Relaxed surfaces of Zr9C6In4 (P63/mmc)

Miller indices refer to the conventional cell with roughly a = 3.4 Å, c = 66.8 Å. A slab's termination, or an adsorbate's site, needn't be the most stable one. Unless it was free, the lattice is the bulk crystal's, which may come from another functional.

A (0001) slab (12 C, 8 In and 18 Zr atoms), relaxed in RPBE:
38
Lattice="3.387 0 0 -1.6935 2.9332 0 0 0 79.5603" pbc="T T F"
In 0 0 7.48
Zr 1.693 0.978 10.044
C 0 1.955 11.21
Zr 0 0 12.619
C 1.693 0.978 14.045
Zr 0 1.955 15.196
In 0 0 17.77
Zr 0 1.955 20.342
C 1.693 0.978 21.496
Zr 0 0 22.917
C 0 1.955 24.338
Zr 1.693 0.978 25.493
In 0 0 28.065
Zr 1.693 0.978 30.636
C 0 1.955 31.79
Zr 0 0 33.212
C 1.693 0.978 34.632
Zr 0 1.955 35.783
In 0 0 38.341
In 0 0 41.22
Zr 0 1.955 43.778
C 1.693 0.978 44.928
Zr 0 0 46.348
C 0 1.955 47.77
Zr 1.693 0.978 48.924
In 0 0 51.496
Zr 1.693 0.978 54.067
C 0 1.955 55.222
Zr 0 0 56.643
C 1.693 0.978 58.064
Zr 0 1.955 59.219
In 0 0 61.79
Zr 0 1.955 64.364
C 1.693 0.978 65.515
Zr 0 0 66.941
C 0 1.955 68.35
Zr 1.693 0.978 69.517
In 0 0 72.081

A (0001) slab with CO added as an adsorbate (49 C, 32 In, 1 O and 72 Zr atoms), relaxed in RPBE with the first 76 atoms held:
154
Lattice="6.774 0 0 -3.387 5.8664 0 0 0 79.5603" pbc="T T F"
In 0 0 6.23
In 3.387 0 6.23
In -1.693 2.933 6.23
In 1.693 2.933 6.23
Zr 1.693 0.978 8.794
Zr 5.08 0.978 8.794
Zr 0 3.911 8.794
Zr 3.387 3.911 8.794
C 0 1.955 9.96
C 3.387 1.955 9.96
C -1.693 4.889 9.96
C 1.693 4.889 9.96
Zr 0 0 11.369
Zr 3.387 0 11.369
Zr -1.693 2.933 11.369
Zr 1.693 2.933 11.369
C 1.693 0.978 12.795
C 5.08 0.978 12.795
C 0 3.911 12.795
C 3.387 3.911 12.795
Zr 0 1.955 13.946
Zr 3.387 1.955 13.946
Zr -1.693 4.889 13.946
Zr 1.693 4.889 13.946
In 0 0 16.52
In 3.387 0 16.52
In -1.693 2.933 16.52
In 1.693 2.933 16.52
Zr 0 1.955 19.092
Zr 3.387 1.955 19.092
Zr -1.693 4.889 19.092
Zr 1.693 4.889 19.092
C 1.693 0.978 20.246
C 5.08 0.978 20.246
C 0 3.911 20.246
C 3.387 3.911 20.246
Zr 0 0 21.667
Zr 3.387 0 21.667
Zr -1.693 2.933 21.667
Zr 1.693 2.933 21.667
C 0 1.955 23.088
C 3.387 1.955 23.088
C -1.693 4.889 23.088
C 1.693 4.889 23.088
Zr 1.693 0.978 24.243
Zr 5.08 0.978 24.243
Zr 0 3.911 24.243
Zr 3.387 3.911 24.243
In 0 0 26.815
In 3.387 0 26.815
In -1.693 2.933 26.815
In 1.693 2.933 26.815
Zr 1.693 0.978 29.386
Zr 5.08 0.978 29.386
Zr 0 3.911 29.386
Zr 3.387 3.911 29.386
C 0 1.955 30.54
C 3.387 1.955 30.54
C -1.693 4.889 30.54
C 1.693 4.889 30.54
Zr 0 0 31.962
Zr 3.387 0 31.962
Zr -1.693 2.933 31.962
Zr 1.693 2.933 31.962
C 1.693 0.978 33.382
C 5.08 0.978 33.382
C 0 3.911 33.382
C 3.387 3.911 33.382
Zr 0 1.955 34.533
Zr 3.387 1.955 34.533
Zr -1.693 4.889 34.533
Zr 1.693 4.889 34.533
In 0 0 37.091
In 3.387 0 37.091
In -1.693 2.933 37.091
In 1.693 2.933 37.091
In 0 0.012 39.979
In 3.387 0.012 39.979
In -1.693 2.946 39.979
In 1.693 2.946 39.979
Zr 0 1.97 42.535
Zr 3.387 1.97 42.535
Zr -1.693 4.903 42.535
Zr 1.693 4.903 42.535
C 1.693 0.993 43.687
C 5.08 0.993 43.687
C 0 3.926 43.687
C 3.387 3.926 43.687
Zr 0 0.015 45.108
Zr 3.387 0.015 45.108
Zr -1.693 2.949 45.108
Zr 1.693 2.949 45.108
C 0 1.971 46.53
C 3.387 1.971 46.53
C -1.693 4.904 46.53
C 1.693 4.904 46.53
Zr 1.694 0.994 47.684
Zr 5.08 0.994 47.684
Zr 0 3.927 47.684
Zr 3.387 3.927 47.684
In 0 0.018 50.254
In 3.387 0.018 50.254
In -1.693 2.951 50.254
In 1.693 2.951 50.254
Zr 1.693 0.998 52.824
Zr 5.081 0.998 52.824
Zr 0 3.931 52.824
Zr 3.387 3.931 52.824
C 0 1.976 53.981
C 3.387 1.976 53.98
C -1.693 4.909 53.981
C 1.693 4.909 53.981
Zr 0 0.021 55.402
Zr 3.387 0.021 55.402
Zr -1.693 2.954 55.402
Zr 1.693 2.954 55.402
C 1.693 0.999 56.824
C 5.081 0.999 56.824
C 0 3.932 56.824
C 3.387 3.932 56.824
Zr 0 1.977 57.98
Zr 3.387 1.977 57.979
Zr -1.693 4.91 57.98
Zr 1.693 4.91 57.98
In 0 0.023 60.549
In 3.387 0.024 60.548
In -1.695 2.955 60.548
In 1.695 2.955 60.548
Zr 0 1.98 63.118
Zr 3.387 1.98 63.117
Zr -1.694 4.913 63.118
Zr 1.694 4.913 63.118
C 1.694 1.002 64.27
C 5.08 1.002 64.27
C 0 3.936 64.268
C 3.387 3.935 64.27
Zr 0 0.024 65.699
Zr 3.387 0.025 65.699
Zr -1.693 2.958 65.698
Zr 1.693 2.958 65.698
C 0 1.982 67.106
C 3.387 1.981 67.11
C -1.692 4.912 67.107
C 1.692 4.912 67.107
Zr 1.696 1.004 68.278
Zr 5.078 1.004 68.278
Zr 0 3.935 68.268
Zr 3.387 3.934 68.28
In 0 0.035 70.769
In 3.387 0.049 70.837
In 1.718 2.947 70.838
In 5.056 2.947 70.838
C 0 0.048 73.285
O 0 0.085 74.431
